Relaxed surfaces of FeAlRh2 (Fm-3m)

Miller indices refer to the conventional cell with roughly a = 6.0 Å. A slab's termination, or an adsorbate's site, needn't be the most stable one. Unless it was free, the lattice is the bulk crystal's, which may come from another functional.

A (110) slab (5 Al, 5 Fe and 10 Rh atoms, net moment 21.7 μB), relaxed in r2SCAN:
20
Lattice="4.224 0 0 0 5.9736 0 0 0 22.788" pbc="T T F"
Al 0 2.987 7.119
Fe 0 0 7.152
Rh 2.112 1.49 7.276
Rh 2.112 4.483 7.276
Al 2.112 0 9.282
Rh 0 1.493 9.301
Fe 2.112 2.987 9.259
Rh 0 4.48 9.301
Fe 0 0 11.394
Rh 2.112 1.49 11.394
Al 0 2.987 11.394
Rh 2.112 4.484 11.394
Al 2.112 0 13.506
Rh 0 1.493 13.487
Fe 2.112 2.987 13.529
Rh 0 4.48 13.487
Rh 2.112 1.49 15.512
Rh 2.112 4.483 15.512
Fe 0 0 15.636
Al 0 2.987 15.669

A (331) slab (16 Al, 16 Fe and 32 Rh atoms, net moment 69.6 μB), relaxed in r2SCAN:
64
Lattice="8.448 0 0 2.112 9.206 0 0 0 25.3035" pbc="T T F"
Fe 2.113 9.154 7.316
Rh 4.133 7.681 7.68
Rh 8.544 7.68 7.676
Al 2.113 6.207 7.843
Al 6.337 6.256 7.874
Rh 4.232 4.813 8.331
Rh 8.436 4.803 8.324
Fe 2.099 3.387 8.509
Fe 6.347 3.376 8.495
Rh 8.448 1.903 8.916
Rh 4.222 1.979 8.984
Al 2.15 0.518 9.123
Al 6.295 0.516 9.113
Rh 2.112 8.239 9.629
Rh 6.336 8.235 9.566
Fe 4.232 6.778 9.916
Fe 8.439 6.772 9.907
Rh 2.112 5.324 10.29
Rh 6.334 5.303 10.289
Al 4.22 3.869 10.617
Al 8.451 3.866 10.605
Rh 6.35 2.42 10.942
Rh 2.098 2.419 10.955
Fe 4.223 0.956 11.25
Fe 8.45 0.966 11.28
Rh 4.217 8.735 11.629
Rh 8.455 8.732 11.615
Al 6.335 7.284 11.933
Al 2.113 7.265 11.989
Rh 4.228 5.819 12.323
Rh 8.444 5.812 12.315
Fe 2.113 4.362 12.652
Fe 6.335 4.359 12.652
Rh 4.22 2.903 12.981
Rh 8.452 2.909 12.989
Al 6.335 1.457 13.315
Al 2.113 1.437 13.371
Rh 6.343 9.192 13.675
Rh 10.553 9.195 13.689
Fe 8.446 7.755 14.024
Fe 4.225 7.765 14.054
Rh 6.35 6.303 14.349
Rh 2.098 6.301 14.361
Al 4.228 4.853 14.687
Al 8.445 4.855 14.699
Rh 2.114 3.418 15.015
Rh 6.336 3.398 15.014
Fe 4.216 1.943 15.388
Fe 8.457 1.95 15.396
Rh 2.112 0.486 15.737
Rh 6.336 0.483 15.674
Al 2.153 8.205 16.191
Al 6.298 8.204 16.18
Rh 4.226 6.743 16.32
Rh 8.448 6.819 16.388
Fe 2.101 5.345 16.808
Fe 6.349 5.334 16.795
Rh 4.216 3.908 16.973
Rh 8.46 3.919 16.98
Al 2.111 2.465 17.43
Al 6.335 2.515 17.46
Rh 4.315 1.041 17.623
Rh 8.352 1.042 17.627
Fe 8.447 8.773 17.988

A (111) slab (6 Al, 6 Fe and 12 Rh atoms, net moment 26.7 μB), relaxed in r2SCAN:
24
Lattice="4.224 0 0 0 7.3162 0 0 0 24.6866" pbc="T T F"
Fe 0 7.283 7.312
Rh 0 2.317 8.165
Rh 2.112 6.154 8.163
Al 2.112 1.25 8.828
Al 0 4.825 8.823
Rh 2.112 3.689 9.776
Rh 0 7.291 9.806
Fe 0 2.452 10.602
Fe 2.112 6.083 10.634
Rh 2.112 1.211 11.468
Rh 0 4.88 11.493
Al 0 0 12.343
Al 2.112 3.658 12.343
Rh 0 2.436 13.194
Rh 2.112 6.105 13.219
Fe 2.112 1.234 14.052
Fe 0 4.864 14.084
Rh 0 0.025 14.881
Rh 2.112 3.627 14.911
Al 0 2.491 15.863
Al 2.112 6.067 15.858
Rh 2.112 1.162 16.524
Rh 0 4.999 16.522
Fe 0 0.033 17.374

A (211) slab (9 Al, 9 Fe and 18 Rh atoms, net moment 39 μB), relaxed in r2SCAN:
36
Lattice="4.224 0 0 0 10.3466 0 0 0 24.0949" pbc="T T F"
Fe 0 0.091 7.232
Rh 0 2.649 7.344
Al 0 5.226 7.28
Rh 0 7.771 7.353
Al 2.112 1.772 8.286
Fe 2.112 6.912 8.267
Rh 2.112 4.4 8.43
Rh 2.112 9.565 8.359
Rh 0 0.873 9.627
Fe 0 3.475 9.611
Al 0 8.644 9.609
Rh 0 6.063 9.673
Fe 2.112 0.001 10.802
Rh 2.112 2.579 10.833
Al 2.112 5.174 10.824
Rh 2.112 7.769 10.833
Al 0 1.724 12.047
Fe 0 6.898 12.047
Rh 0 9.486 12.034
Rh 0 4.309 12.061
Rh 2.112 0.87 13.261
Fe 2.112 3.448 13.293
Rh 2.112 6.026 13.262
Al 2.112 8.621 13.271
Rh 0 7.733 14.422
Rh 0 2.576 14.467
Al 0 5.152 14.486
Fe 0 10.32 14.484
Rh 2.112 4.23 15.736
Rh 2.112 9.396 15.664
Al 2.112 1.677 15.809
Fe 2.112 6.884 15.827
Rh 0 6.025 16.742
Rh 0 0.8 16.751
Al 0 8.569 16.815
Fe 0 3.358 16.863
